Relaxed structures from a DFT study of Cd on Zn's site at the coherent twin boundary on (111) in ZnSe (F-43m)

They can include metastable forms and reference structures, such as a clean host or a free molecule. Learned potentials proposed many of the starting structures, and made any amorphous part.

A guest at one site (CdSe120Zn119), relaxed in r2SCAN:
240
Lattice="12.0207 -6.9402 0 0 13.8803 0 0 0 32.7394" pbc="T T T"
Se 12.019 -6.94 2.439
Se 6.01 -3.47 2.437
Se 10.016 -3.47 2.438
Se 4.005 0 2.438
Se 8.013 0 2.432
Se 12.019 0 2.437
Se 2.002 3.47 2.438
Se 6.009 3.47 2.437
Se 10.016 3.47 2.438
Se 4.006 6.94 2.432
Se 8.013 6.94 2.438
Se 2.002 10.41 2.438
Zn 6.011 -1.156 3.25
Zn 10.015 -1.156 3.25
Zn 8.012 2.311 3.25
Zn 2.004 5.785 3.25
Zn 6.007 5.784 3.25
Zn 4.006 9.251 3.25
Zn 8.013 -4.627 3.254
Zn 12.02 -4.627 3.255
Zn 2.002 -1.157 3.255
Zn 4.006 2.313 3.254
Zn 10.016 5.783 3.255
Zn -0.001 9.253 3.254
Se 8.014 -4.627 5.707
Se 2.005 -1.158 5.707
Se 6.016 -1.156 5.701
Se 10.013 -1.153 5.701
Se 0 2.315 5.708
Se 4.007 2.313 5.707
Se 8.012 2.308 5.701
Se 2.007 5.787 5.701
Se 6.005 5.784 5.701
Se 10.016 5.782 5.708
Se 4.009 9.248 5.701
Se 0 9.253 5.707
Zn 10.016 -5.784 6.53
Zn 4.015 -2.319 6.513
Zn 8.016 -2.315 6.53
Zn 2.004 1.157 6.529
Zn 6.008 1.155 6.53
Zn 10.017 1.158 6.53
Zn 0 4.636 6.513
Zn 4.005 4.626 6.53
Zn 8.006 4.622 6.513
Zn 2.004 8.099 6.53
Zn 6.012 8.095 6.53
Zn 0 11.565 6.529
Se 10.02 -5.785 8.989
Se 4.029 -2.326 8.967
Se 8.021 -2.316 8.989
Se 2.003 1.155 8.989
Se 6.006 1.151 8.989
Se 10.017 1.163 8.989
Se 4.001 4.624 8.989
Se 7.993 4.614 8.967
Se 0.001 4.651 8.967
Se 2.006 8.103 8.989
Se 6.016 8.091 8.989
Se 0.001 11.568 8.989
Zn 8.017 -4.629 9.812
Zn 2.028 -1.171 9.774
Zn 6.017 -1.161 9.808
Zn 10.018 -1.15 9.809
Zn 0.001 2.34 9.774
Zn 4.005 2.311 9.812
Zn 8.009 2.309 9.809
Zn 2.004 5.79 9.809
Zn 6.005 5.779 9.809
Zn 9.995 5.769 9.775
Zn 4.014 9.249 9.808
Zn 0.001 9.256 9.812
Se 2.132 -1.231 12.213
Se 0.001 2.459 12.213
Se 9.892 5.709 12.213
Se 8.02 -4.63 12.267
Se 6.036 -1.168 12.262
Se 10.015 -1.131 12.262
Se 4.004 2.31 12.267
Se 7.994 2.296 12.262
Se 2.009 5.809 12.262
Se 5.988 5.772 12.262
Se 4.029 9.237 12.262
Se 0.002 9.257 12.267
Zn 6.018 -3.475 13.088
Zn 9.999 -3.434 13.088
Cd 0.002 0 13.09
Zn 4.05 -0.002 13.087
Zn 8.015 -0.001 13.092
Zn 9.997 3.433 13.087
Zn 2.025 3.506 13.087
Zn 6.005 3.465 13.088
Zn 0.002 6.947 13.088
Zn 4.009 6.939 13.092
Zn 7.974 6.938 13.088
Zn 2.027 10.374 13.087
Se 6.011 -3.47 15.542
Se 10.016 -3.47 15.543
Se 4.01 0.001 15.543
Se 8.015 -0.001 15.546
Se 2.007 3.47 15.543
Se 6.012 3.47 15.543
Se 10.02 3.467 15.543
Se 0.002 6.939 15.543
Se 4.008 6.94 15.546
Se 8.014 6.942 15.543
Se 2.004 10.407 15.543
Se 0.001 -0.001 15.703
Zn 9.995 -5.77 16.4
Zn 4.008 -2.313 16.36
Zn 8.014 -2.313 16.364
Zn 2.028 1.17 16.4
Zn 6.013 1.157 16.364
Zn 10.019 1.155 16.364
Zn 0.002 4.625 16.361
Zn 4.01 4.626 16.364
Zn 8.016 4.627 16.36
Zn 2.005 8.095 16.364
Zn 6.011 8.097 16.364
Zn 0.001 11.539 16.4
Se 10.005 -5.776 18.848
Se 4.007 -2.313 18.815
Se 8.012 -2.313 18.818
Se 2.017 1.164 18.848
Se 6.014 1.159 18.818
Se 10.019 1.153 18.818
Se 0.001 4.625 18.815
Se 4.011 4.628 18.818
Se 8.016 4.627 18.815
Se 2.004 8.094 18.818
Se 6.009 8.099 18.818
Se 0.001 11.552 18.848
Zn 2.006 -1.158 19.642
Zn 6.009 -1.154 19.634
Zn 10.017 -1.16 19.634
Zn 0.001 2.315 19.642
Zn 8.018 2.314 19.634
Zn 2.005 5.78 19.634
Zn 6.013 5.786 19.634
Zn 10.016 5.782 19.642
Zn 4.005 9.254 19.634
Zn 8.002 -4.62 19.651
Zn 4.02 2.32 19.65
Zn 0.001 9.239 19.651
Se 8.009 -4.624 22.1
Se 2.005 -1.157 22.094
Se 6.009 -1.155 22.088
Se 10.017 -1.158 22.088
Se 0 2.315 22.094
Se 4.012 2.317 22.099
Se 8.015 2.314 22.088
Se 2.004 5.782 22.088
Se 6.011 5.785 22.088
Se 10.016 5.783 22.095
Se 0 9.248 22.1
Se 4.006 9.254 22.088
Zn 6.005 -3.467 22.915
Zn 10.016 -3.469 22.914
Zn 0 0 22.913
Zn 4.008 0.001 22.914
Zn 8.014 0 22.91
Zn 2.004 3.471 22.914
Zn 6.015 3.473 22.915
Zn 10.017 3.469 22.914
Zn 0 6.934 22.915
Zn 4.007 6.94 22.91
Zn 8.013 6.941 22.914
Zn 2.003 10.409 22.914
Se 6.007 -3.469 25.373
Se 10.016 -3.47 25.372
Se -0.001 0 25.372
Se 4.006 0.001 25.372
Se 8.013 0 25.369
Se 2.003 3.471 25.372
Se 6.011 3.472 25.373
Se 10.016 3.47 25.372
Se -0.001 6.939 25.373
Se 4.006 6.941 25.369
Se 8.013 6.941 25.372
Se 2.002 10.41 25.372
Zn 8.012 -4.626 26.188
Zn 2.002 -1.156 26.189
Zn 6.01 -1.155 26.189
Zn 10.015 -1.156 26.189
Zn -0.001 2.314 26.189
Zn 4.007 2.314 26.188
Zn 8.013 2.313 26.189
Zn 2.003 5.784 26.189
Zn 6.009 5.785 26.189
Zn 10.016 5.784 26.189
Zn -0.001 9.253 26.188
Zn 4.005 9.253 26.189
Se 8.012 -4.626 28.64
Se 12.019 -4.626 28.641
Se 2.002 -1.156 28.641
Se 6.009 -1.156 28.641
Se 10.015 -1.156 28.641
Se 4.005 2.314 28.64
Se 8.012 2.314 28.641
Se 12.019 2.314 28.64
Se 2.002 5.784 28.641
Se 6.008 5.784 28.641
Se 10.015 5.784 28.641
Se 4.005 9.254 28.641
Zn 10.015 -5.783 29.456
Zn 4.005 -2.313 29.456
Zn 8.012 -2.313 29.456
Zn 12.019 -2.313 29.456
Zn 2.002 1.157 29.456
Zn 6.008 1.157 29.456
Zn 10.016 1.157 29.456
Zn 4.005 4.627 29.456
Zn 8.012 4.627 29.456
Zn 12.019 4.627 29.456
Zn 2.001 8.098 29.456
Zn 6.009 8.097 29.456
Se 10.016 -5.783 31.909
Se 4.005 -2.313 31.909
Se 8.012 -2.314 31.908
Se 12.019 -2.313 31.909
Se 2.001 1.157 31.909
Se 6.008 1.157 31.908
Se 10.016 1.158 31.908
Se 4.005 4.626 31.908
Se 8.012 4.627 31.909
Se 12.019 4.627 31.909
Se 2.001 8.098 31.908
Se 6.009 8.097 31.908
Zn 12.019 -6.94 32.725
Zn 6.009 -3.47 32.724
Zn 10.016 -3.47 32.725
Zn 4.005 0 32.725
Zn 8.012 0 32.72
Zn 12.019 0 32.724
Zn 2.001 3.47 32.725
Zn 6.008 3.47 32.724
Zn 10.016 3.471 32.725
Zn 4.005 6.94 32.72
Zn 8.012 6.94 32.725
Zn 2.002 10.411 32.725

A guest at one site (CdSe120Zn119), relaxed in r2SCAN:
240
Lattice="12.0207 -6.9402 0 0 13.8803 0 0 0 32.7394" pbc="T T T"
Se 6.011 -3.47 2.444
Se 10.018 -3.468 2.444
Se 4.009 -0.001 2.444
Se 8.014 0 2.447
Se 2.003 3.472 2.444
Se 6.01 3.47 2.444
Se 10.015 3.47 2.444
Se 0 6.941 2.444
Se 4.007 6.94 2.447
Se 8.013 6.939 2.444
Se 2.006 10.41 2.444
Se 0 0 2.603
Zn 8.015 -4.627 3.262
Zn 2.027 -1.17 3.301
Zn 6.012 -1.157 3.265
Zn 10.018 -1.155 3.265
Zn 0 2.341 3.301
Zn 4.007 2.313 3.262
Zn 8.013 2.313 3.265
Zn 2.004 5.785 3.265
Zn 6.01 5.783 3.265
Zn 9.994 5.77 3.301
Zn 0 9.254 3.262
Zn 4.008 9.253 3.265
Se 8.015 -4.627 5.717
Se 2.016 -1.164 5.748
Se 6.013 -1.159 5.719
Se 10.018 -1.154 5.719
Se 0 2.328 5.748
Se 4.006 2.313 5.717
Se 8.011 2.313 5.719
Se 2.003 5.787 5.719
Se 6.008 5.781 5.719
Se 10.005 5.776 5.748
Se 0 9.255 5.717
Se 4.01 9.253 5.719
Zn 10.016 -5.782 6.548
Zn 8.017 -2.313 6.541
Zn 2.006 1.158 6.548
Zn 6.009 1.154 6.541
Zn 10.016 1.159 6.541
Zn 4.004 4.627 6.541
Zn 2.005 8.1 6.541
Zn 6.012 8.095 6.541
Zn 0 11.565 6.548
Zn 4.019 -2.32 6.557
Zn 0 4.641 6.557
Zn 8.002 4.62 6.557
Se 10.017 -5.783 9.007
Se 4.011 -2.316 9.012
Se 8.016 -2.314 9.001
Se 2.004 1.157 9.007
Se 6.01 1.156 9
Se 10.017 1.158 9
Se 0 4.632 9.012
Se 4.006 4.627 9.001
Se 8.01 4.624 9.012
Se 2.004 8.098 9.001
Se 6.011 8.096 9.001
Se 0 11.566 9.007
Zn 8.013 -4.626 9.821
Zn 2.005 -1.157 9.822
Zn 6.014 -1.156 9.823
Zn 10.015 -1.153 9.823
Zn 0 2.315 9.822
Zn 4.008 2.314 9.821
Zn 8.012 2.31 9.823
Zn 2.006 5.787 9.823
Zn 6.007 5.784 9.823
Zn 10.016 5.783 9.822
Zn 0 9.253 9.821
Zn 4.009 9.25 9.823
Se 8.013 -4.626 12.273
Se 2.004 -1.157 12.274
Se 6.012 -1.156 12.274
Se 10.016 -1.156 12.274
Se 0 2.314 12.274
Se 4.008 2.314 12.273
Se 8.014 2.312 12.274
Se 2.005 5.784 12.274
Se 6.009 5.784 12.274
Se 10.017 5.783 12.274
Se 0 9.253 12.273
Se 4.007 9.252 12.274
Zn 6.01 -3.47 13.089
Zn 10.017 -3.47 13.089
Zn 0 0 13.089
Zn 4.007 0 13.089
Zn 8.014 0 13.092
Zn 2.004 3.47 13.089
Zn 6.011 3.47 13.089
Zn 10.017 3.47 13.089
Zn 0 6.94 13.089
Zn 4.007 6.94 13.092
Zn 8.014 6.94 13.089
Zn 2.004 10.41 13.089
Se 6.01 -3.47 15.541
Se 10.017 -3.47 15.541
Se 0 0 15.542
Se 4.007 0 15.541
Se 8.014 0 15.543
Se 2.004 3.47 15.541
Se 6.011 3.47 15.541
Se 10.017 3.47 15.541
Se 0 6.94 15.541
Se 4.007 6.94 15.544
Se 8.014 6.94 15.541
Se 2.003 10.41 15.541
Zn 10.017 -5.783 16.357
Zn 4.007 -2.313 16.357
Zn 8.014 -2.314 16.357
Zn 2.004 1.157 16.357
Zn 6.01 1.157 16.357
Zn 10.018 1.157 16.357
Zn 0 4.626 16.357
Zn 4.007 4.626 16.357
Zn 8.014 4.627 16.357
Zn 2.003 8.097 16.357
Zn 6.011 8.097 16.357
Zn 0 11.567 16.357
Se 10.017 -5.783 18.81
Se 4.007 -2.313 18.81
Se 8.013 -2.314 18.809
Se 2.004 1.157 18.81
Se 6.01 1.157 18.809
Se 10.018 1.157 18.809
Se 0 4.627 18.81
Se 4.007 4.626 18.809
Se 8.014 4.627 18.81
Se 2.003 8.097 18.809
Se 6.011 8.097 18.809
Se 0 11.567 18.81
Zn 8.014 -4.627 19.626
Zn 2.003 -1.157 19.625
Zn 6.01 -1.156 19.624
Zn 10.017 -1.157 19.624
Zn 0 2.313 19.625
Zn 4.007 2.313 19.626
Zn 8.014 2.313 19.624
Zn 2.004 5.783 19.624
Zn 6.01 5.784 19.624
Zn 10.017 5.784 19.625
Zn 0 9.254 19.626
Zn 4.006 9.253 19.624
Se 8.013 -4.626 22.078
Se 2.003 -1.156 22.078
Se 6.011 -1.155 22.076
Se 10.016 -1.157 22.076
Se 0 2.313 22.078
Se 4.008 2.314 22.078
Se 8.015 2.312 22.076
Se 2.005 5.783 22.076
Se 6.01 5.785 22.076
Se 10.018 5.784 22.078
Se 0 9.252 22.078
Se 4.006 9.252 22.076
Zn 6.007 -3.468 22.895
Zn 10.017 -3.47 22.898
Zn 0 0 22.901
Zn 4.007 0 22.898
Zn 8.014 0 22.902
Zn 2.003 3.47 22.898
Zn 6.014 3.472 22.895
Zn 10.017 3.47 22.898
Zn 0 6.936 22.895
Zn 4.007 6.94 22.902
Zn 8.014 6.94 22.898
Zn 2.004 10.41 22.898
Se 6.001 -3.465 25.352
Se 10.017 -3.471 25.356
Se 0 0 25.359
Se 4.006 0.001 25.356
Se 8.014 0 25.361
Se 2.004 3.469 25.356
Se 6.02 3.475 25.352
Se 10.019 3.47 25.356
Se 0 6.93 25.352
Se 4.007 6.94 25.361
Se 8.015 6.942 25.356
Se 2.002 10.41 25.356
Zn 8.004 -4.621 26.161
Zn 2.004 -1.157 26.177
Zn 6.008 -1.154 26.179
Zn 10.016 -1.16 26.179
Zn 0 2.314 26.177
Zn 4.017 2.319 26.161
Zn 8.017 2.314 26.179
Zn 2.005 5.78 26.179
Zn 6.013 5.786 26.179
Zn 10.017 5.783 26.177
Zn 0 9.242 26.161
Zn 4.004 9.254 26.179
Se 7.993 -4.615 28.608
Se 2.002 -1.156 28.63
Se 6.005 -1.152 28.632
Se 10.016 -1.164 28.632
Se 0 2.312 28.63
Se 4.028 2.326 28.608
Se 8.021 2.316 28.632
Se 2.005 5.777 28.632
Se 6.016 5.788 28.632
Se 10.019 5.784 28.63
Se 0 9.229 28.608
Se 4.001 9.256 28.632
Zn 9.994 -5.77 29.413
Zn 8.008 -2.31 29.448
Zn 10.018 1.149 29.448
Zn 2.027 1.17 29.413
Zn 6.017 1.161 29.448
Zn 4.014 4.63 29.448
Zn 2.004 8.09 29.449
Zn 6.004 8.101 29.448
Zn 0 11.54 29.413
Zn 4.004 -2.312 29.453
Zn 0 4.624 29.453
Zn 8.017 4.628 29.453
Se 9.891 -5.71 31.853
Se 4.003 -2.311 31.909
Se 7.993 -2.297 31.903
Se 10.014 1.13 31.903
Se 2.13 1.23 31.853
Se 6.035 1.167 31.903
Se 0 4.621 31.909
Se 4.028 4.643 31.903
Se 8.019 4.63 31.909
Se 2.007 8.07 31.903
Se 5.986 8.107 31.903
Se 0 11.421 31.853
Zn 6.004 -3.466 32.729
Zn 9.995 -3.434 32.728
Cd 0 0 32.73
Zn 4.049 0.001 32.728
Zn 8.014 0 32.733
Zn 9.998 3.433 32.728
Zn 2.026 3.506 32.728
Zn 6.018 3.474 32.729
Zn 0 6.932 32.729
Zn 4.007 6.94 32.733
Zn 7.972 6.942 32.728
Zn 2.024 10.373 32.728
